Relaxed crystal structures

CuMnO2F2 (Cmmm), relaxed in r2SCAN+rVV10:
{"group": "Cmmm", "cell": {"a": 6.02, "b": 7.578, "c": 5.848}, "sites": [["Cu", "4k", 0, 0, 0.25], ["Mn", "2b", 0.5, 0, 0], ["Mn", "2c", 0.5, 0, 0.5], ["O", "4g", 0.1951, 0, 0], ["O", "4h", 0.1956, 0, 0.5], ["F", "8n", 0, 0.3328, 0.271]]}

MnO (I-4m2), relaxed in r2SCAN+rVV10:
{"group": "I-4m2", "cell": {"a": 3.376, "c": 4.422}, "sites": [["Mn", "2a", 0, 0, 0], ["O", "2c", 0, 0.5, 0.25]]}

MnO (Fm-3m), relaxed in r2SCAN+U+rVV10:
{"group": "Fm-3m", "cell": {"a": 4.428}, "sites": [["Mn", "4a", 0, 0, 0], ["O", "4b", 0.5, 0.5, 0.5]]}

CuMn2O4 (P2/m), relaxed in r2SCAN+rVV10:
{"group": "P2/m", "cell": {"a": 5.346, "b": 2.856, "c": 5.614, "beta": 90.77}, "sites": [["Cu", "1a", 0, 0, 0], ["Mn", "1f", 0, 0.5, 0.5], ["Mn", "1g", 0.5, 0, 0.5], ["O", "2m", 0.1181, 0, 0.3046], ["O", "2n", 0.3212, 0.5, 0.6486]]}

CuMnOF2 (P-1), relaxed in r2SCAN+rVV10:
{"group": "P-1", "cell": {"a": 5.016, "b": 5.583, "c": 5.782, "alpha": 79.79, "beta": 66.84, "gamma": 118.35}, "sites": [["Mn", "2i", 0.3198, 0.6413, 0.0654], ["Cu", "2i", 0.7281, 0.864, 0.4478], ["O", "2i", 0.7978, 0.7604, 0.7444], ["F", "2i", 0.4124, 0.042, 0.8094], ["F", "2i", 0.2048, 0.4978, 0.7192]]}

CuMnOF2 (C2), relaxed in r2SCAN+rVV10:
{"group": "C2", "cell": {"a": 5.862, "b": 8.417, "c": 5.762, "beta": 119.63}, "sites": [["Mn", "2a", 0, 0.181, 0], ["Mn", "2a", 0, 0.7851, 0], ["Cu", "2b", 0, 0.6207, 0.5], ["Cu", "2b", 0, 0.9526, 0.5], ["O", "4c", 0.3419, 0.2847, 0.2391], ["F", "4c", 0.2524, -0.0301, 0.2385], ["F", "4c", 0.3168, 0.6236, 0.2375]]}

Cu3Mn2O4F2 (C2/m), relaxed in r2SCAN+rVV10:
{"group": "C2/m", "cell": {"a": 5.697, "b": 8.542, "c": 5.798, "beta": 117.95}, "sites": [["Mn", "4g", 0, 0.2064, 0], ["Cu", "2c", 0, 0, 0.5], ["Cu", "4h", 0, 0.3274, 0.5], ["O", "8j", 0.3406, 0.3273, 0.2376], ["F", "4i", 0.2984, 0, 0.2511]]}

Cu3Mn2O6 (C2/m), relaxed in r2SCAN+rVV10:
{"group": "C2/m", "cell": {"a": 5.266, "b": 8.765, "c": 5.241, "beta": 113.07}, "sites": [["Mn", "4g", 0, 0.1742, 0], ["Cu", "2c", 0, 0, 0.5], ["Cu", "4h", 0, 0.3447, 0.5], ["O", "8j", 0.297, 0.3144, 0.2341], ["O", "4i", 0.2261, 0, 0.2672]]}

Cu3Mn2O5F (Cm), relaxed in r2SCAN+rVV10:
{"group": "Cm", "cell": {"a": 5.469, "b": 8.481, "c": 5.676, "beta": 117.68}, "sites": [["Mn", "4b", 0, 0.1838, 0.01], ["Cu", "2a", 0.0041, 0, 0.5054], ["Cu", "4b", -0.0325, 0.3377, 0.4917], ["O", "4b", 0.3228, 0.3278, 0.2326], ["O", "4b", 0.658, 0.3162, 0.769], ["O", "2a", 0.2495, 0, 0.2355], ["F", "2a", 0.7154, 0, 0.7678]]}

Cu3Mn2O6 (P-1), relaxed in r2SCAN+rVV10:
{"group": "P-1", "cell": {"a": 5.054, "b": 4.919, "c": 5.466, "alpha": 114.85, "beta": 78.52, "gamma": 118.99}, "sites": [["Mn", "2i", 0.8253, 0.1557, -0.0195], ["Cu", "1g", 0, 0.5, 0.5], ["Cu", "2i", 0.5533, 0.7099, 0.3844], ["O", "2i", 0.1534, 0.2536, 0.1902], ["O", "2i", 0.8841, 0.6034, 0.2277], ["O", "2i", 0.5104, 0.9934, 0.228]]}

Cu3Mn2O4F2 (P-1), relaxed in r2SCAN+rVV10:
{"group": "P-1", "cell": {"a": 5.204, "b": 5.149, "c": 5.416, "alpha": 107.18, "beta": 73.4, "gamma": 116.26}, "sites": [["Mn", "2i", 0.7967, 0.1813, -0.0143], ["Cu", "1g", 0, 0.5, 0.5], ["Cu", "2i", 0.6308, 0.7796, 0.4462], ["F", "2i", 0.0965, 0.2069, 0.1887], ["O", "2i", 0.886, 0.5965, 0.2467], ["O", "2i", 0.49, 0.978, 0.2366]]}

CuMnOF2 (C2/m), relaxed in r2SCAN+rVV10:
{"group": "C2/m", "cell": {"a": 5.254, "b": 9.687, "c": 5.247, "beta": 112.76}, "sites": [["Mn", "4g", 0, 0.1402, 0], ["Cu", "4h", 0, 0.3645, 0.5], ["O", "4i", 0.256, 0, 0.2471], ["F", "8j", 0.2785, 0.2889, 0.2483]]}

Cu3Mn2O3F3 (P1), relaxed in r2SCAN:
{"group": "P1", "cell": {"a": 5.538, "b": 5.139, "c": 5.567, "alpha": 107.37, "beta": 68.51, "gamma": 114.36}, "sites": [["Mn", "1a", 0.805, 0.19, 0], ["Mn", "1a", 0.1951, 0.8146, 0.0121], ["Cu", "1a", -0.0306, 0.4906, 0.5151], ["Cu", "1a", 0.5966, 0.7222, 0.3159], ["Cu", "1a", 0.3384, 0.2291, 0.5169], ["F", "1a", 0.0708, 0.1724, 0.2088], ["F", "1a", 0.907, 0.8322, 0.7958], ["F", "1a", 0.5377, 0.0718, 0.7708], ["O", "1a", 0.8573, 0.5564, 0.2585], ["O", "1a", 0.1076, 0.4243, 0.7555], ["O", "1a", 0.4771, 0.9685, 0.2369]]}

Cu3Mn2O3F3 (P1), relaxed in r2SCAN:
{"group": "P1", "cell": {"a": 5.44, "b": 5.816, "c": 6.237, "alpha": 119.2, "beta": 65.59, "gamma": 122.01}, "sites": [["Mn", "1a", 0.8, 0.185, 0.995], ["Mn", "1a", 0.1837, 0.8502, 0.0285], ["Cu", "1a", 0.9792, 0.5984, 0.4814], ["Cu", "1a", 0.6677, 0.7878, 0.4924], ["Cu", "1a", 0.4448, 0.0825, 0.5415], ["F", "1a", 0.0348, 0.1781, 0.1624], ["F", "1a", 0.9115, 0.6349, 0.8104], ["F", "1a", 0.1532, 0.3045, 0.7604], ["O", "1a", 0.9005, 0.6137, 0.2227], ["O", "1a", 0.5125, 0.0176, 0.7876], ["O", "1a", 0.4643, 1.047, 0.2217]]}

Cu3Mn2O4F2 (C2/m), relaxed in r2SCAN:
{"group": "C2/m", "cell": {"a": 5.12, "b": 8.85, "c": 5.537, "beta": 88.27}, "sites": [["Mn", "4g", 0, 0.178, 0], ["Cu", "2d", 0, 0.5, 0.5], ["Cu", "4f", 0.25, 0.25, 0.5], ["O", "8j", 0.7975, 0.3182, 0.1939], ["F", "4i", 0.8529, 0, 0.186]]}

CuMnOF2 (P1), relaxed in r2SCAN+rVV10:
{"group": "P1", "cell": {"a": 5.18, "b": 5.152, "c": 5.315, "alpha": 106.09, "beta": 79.2, "gamma": 113.53}, "sites": [["Mn", "1a", 0.825, 0.175, 0], ["Mn", "1a", 0.1561, 0.8345, 0.0278], ["Cu", "1a", 0.9679, 0.4814, 0.5126], ["Cu", "1a", 0.3094, 0.2112, 0.5368], ["O", "1a", 0.0835, 0.1884, 0.2563], ["O", "1a", 0.1265, 0.4414, 0.7858], ["F", "1a", 0.8196, 0.5712, 0.2542], ["F", "1a", 0.4859, 0.9727, 0.2602], ["F", "1a", 0.8593, 0.7927, 0.777], ["F", "1a", 0.483, 0.1089, 0.7982]]}
